Relaxed structures: ZnS0.5Te0.5/In0.625Al0.375P on In0.95Ga0.05P(110)

Each layer is strained to the substrate's lattice, and an alloy is one quasirandom cell.

Bulk ZnS0.5Te0.5, strained in its (110) plane (8 S, 8 Te and 16 Zn atoms), relaxed in r2SCAN+rVV10:
32
Lattice="8.2915 0 0 0 11.726 0 0 0 7.9845" pbc="T T T"
Zn 3.957 0.004 0.834
S 6.282 4.311 0.94
Zn 0.016 5.667 0.861
S 2.003 10.374 0.927
Te 6.247 10.363 0.947
Zn 0.141 0.165 0.99
S 2.027 4.322 0.95
Zn 4.153 5.504 0.977
Zn 6.412 2.908 2.822
Zn 2.057 8.966 2.808
S 0.071 1.578 2.938
Te 4.069 7.247 2.944
Te 4.114 1.569 2.953
Zn 1.929 3.068 2.985
Te 0.043 7.269 2.958
Zn 6.191 8.768 2.998
Zn 0.022 0.332 4.991
S 1.997 4.308 5.046
Te 6.259 4.337 5.021
Zn 3.94 5.643 4.997
Te 2.032 10.364 5.035
Te 6.276 10.373 5.045
Zn 4.145 0.174 5.185
Zn 0.165 5.829 5.159
S 0.045 1.572 7.038
Zn 2.047 2.914 7.008
Te 4.118 7.262 7.024
Zn 6.426 8.603 6.99
S 4.089 1.584 7.056
Zn 6.229 2.777 7.129
S 0.075 7.24 7.051
Zn 1.92 8.77 7.145

Bulk In0.625Al0.375P, strained in its (110) plane (In0.625Al0.375P), relaxed in r2SCAN+rVV10:
{"group": "Pm", "cell": {"a": 7.969, "b": 8.292, "c": 11.726, "beta": 90.0}, "sites": [["Al", "1a", 0.6296, 0, 0.5047], ["Al", "1b", 0.1204, 0.5, 0.5027], ["Al", "1b", 0.6289, 0.5, 0.9945], ["Al", "1b", 0.6291, 0.5, 0.5036], ["Al", "2c", 0.8706, 0.2537, 0.7455], ["In", "1a", 0.1195, 0, 0.5027], ["In", "1a", 0.1214, 0, 0.9936], ["In", "1a", 0.6287, 0, 0.9939], ["In", "1b", 0.1215, 0.5, 0.993], ["In", "2c", 0.3795, 0.2543, 0.7434], ["In", "2c", 0.3799, 0.2543, 0.253], ["In", "2c", 0.8706, 0.2544, 0.2532], ["P", "1a", 0.375, 0, 0.1266], ["P", "1a", 0.3879, 0, 0.6207], ["P", "1a", 0.8609, 0, 0.6359], ["P", "1a", 0.8751, 0, 0.1306], ["P", "1b", 0.3747, 0.5, 0.6111], ["P", "1b", 0.3885, 0.5, 0.1165], ["P", "1b", 0.8615, 0.5, 0.1205], ["P", "1b", 0.8744, 0.5, 0.6265], ["P", "2c", 0.1132, 0.2498, 0.8639], ["P", "2c", 0.1237, 0.264, 0.3844], ["P", "2c", 0.6269, 0.25, 0.3942], ["P", "2c", 0.6372, 0.2637, 0.8739]]}

A superlattice of the two layers (12 Al, 20 In, 32 P, 16 S, 16 Te and 32 Zn atoms), relaxed in r2SCAN:
128
Lattice="8.2915 0 0 0 11.726 0 0 0 31.9076" pbc="T T T"
Zn 4.154 5.814 0.743
Zn 0.013 5.844 0.757
S 2.036 10.239 0.84
Zn 3.963 11.698 0.793
Te 6.231 10.279 0.935
Zn 0.139 0.12 1.006
S 2.053 4.489 1.017
S 6.25 4.483 0.961
Zn 6.396 2.952 2.768
Zn 2.059 8.931 2.804
S 0.06 1.588 2.933
Te 4.11 1.57 2.898
Te 4.077 7.264 2.918
Zn 1.931 3.093 2.963
Te 0.049 7.267 2.984
Zn 6.203 8.741 3.033
Zn 0.022 0.357 4.982
S 2 4.303 5.038
Te 6.25 4.332 4.996
Zn 3.937 5.641 4.959
Te 2.036 10.393 4.987
Te 6.275 10.4 5.032
Zn 4.149 0.21 5.153
Zn 0.161 5.811 5.159
S 0.045 1.585 7.022
S 4.092 1.589 7.042
Zn 2.053 2.92 7
S 0.072 7.253 7.028
Te 4.118 7.267 6.992
Zn 6.421 8.615 6.979
Zn 6.226 2.788 7.105
Zn 1.923 8.779 7.088
Zn 3.958 0.005 8.803
Zn 0.019 5.69 8.829
Zn 0.139 0.16 8.93
S 2.033 4.346 8.908
S 6.284 4.331 8.892
S 2.006 10.376 8.862
Te 6.245 10.354 8.939
Zn 4.165 5.535 8.958
Zn 2.056 8.975 10.744
Zn 6.41 2.914 10.76
S 0.071 1.585 10.868
Te 4.115 1.576 10.915
Zn 1.93 3.076 10.92
Te 0.047 7.28 10.928
Te 4.068 7.257 10.948
Zn 6.196 8.772 11.012
Zn 0.023 0.339 12.905
S 1.993 4.316 12.981
Te 6.257 4.339 12.956
Zn 3.945 5.635 13.004
Te 2.033 10.367 12.966
Zn 4.148 0.163 13.133
Zn 0.15 5.831 13.126
Te 6.282 10.384 13.055
S 0.016 1.608 14.924
S 4.118 1.566 15.008
Zn 2.072 2.962 14.976
S 0.039 7.307 14.986
Te 4.142 7.289 15.034
Zn 6.193 2.852 15.113
Zn 6.417 8.747 15.112
Zn 1.92 8.773 15.084
P 6.118 4.346 16.923
P 2.171 4.354 16.872
P 2.045 10.203 16.914
P 6.251 10.201 16.926
In 0.001 5.719 17.035
In 4.142 11.639 16.99
In 0.007 11.712 16.959
Al 4.144 5.676 17.113
P 8.29 1.495 18.995
In 2.107 2.946 19.002
In 6.184 2.953 19.046
P 4.146 7.141 18.999
In 2.108 8.72 18.992
In 6.182 8.726 19.002
P 4.147 1.364 19.107
P 8.29 7.267 19.055
P 2.075 4.618 20.969
P 6.219 4.625 20.999
Al 0.003 5.92 21.002
Al 4.145 5.908 21.031
In 0.002 11.622 20.993
Al 4.144 11.64 21.009
P 2.189 10.219 21.076
P 6.102 10.224 21.077
P 4.144 1.404 22.851
In 2.105 2.958 22.912
In 6.187 2.954 22.931
P 0.002 7.446 22.851
Al 2.102 8.731 22.944
Al 6.191 8.728 22.933
P 0.002 1.511 22.957
P 4.145 7.341 22.974
P 6.224 10.132 24.847
P 2.188 4.486 24.943
In 0.002 5.878 24.908
Al 4.144 5.877 24.91
P 2.07 10.124 24.874
In 4.145 11.638 24.925
In 0.003 11.653 24.944
P 6.104 4.491 24.952
P 4.148 7.158 26.914
P 8.289 1.477 26.979
In 2.109 2.952 26.993
In 6.183 2.965 27.003
P 8.287 7.263 27.044
In 2.105 8.703 26.993
In 6.185 8.713 26.953
P 4.149 1.358 27.051
Al 4.139 5.908 28.934
P 2.076 4.617 28.964
P 6.217 4.609 28.99
Al 0.009 5.912 28.977
P 2.181 10.249 29.044
P 6.108 10.241 29.002
In -0.001 11.657 29.021
Al 4.142 11.67 28.978
P 4.127 7.351 30.837
Al 6.207 8.635 30.765
P 4.116 1.396 30.852
In 2.085 2.941 30.874
In 6.202 2.888 30.881
P 0.021 7.387 30.851
Al 2.084 8.745 30.889
P 0.024 1.485 31.036
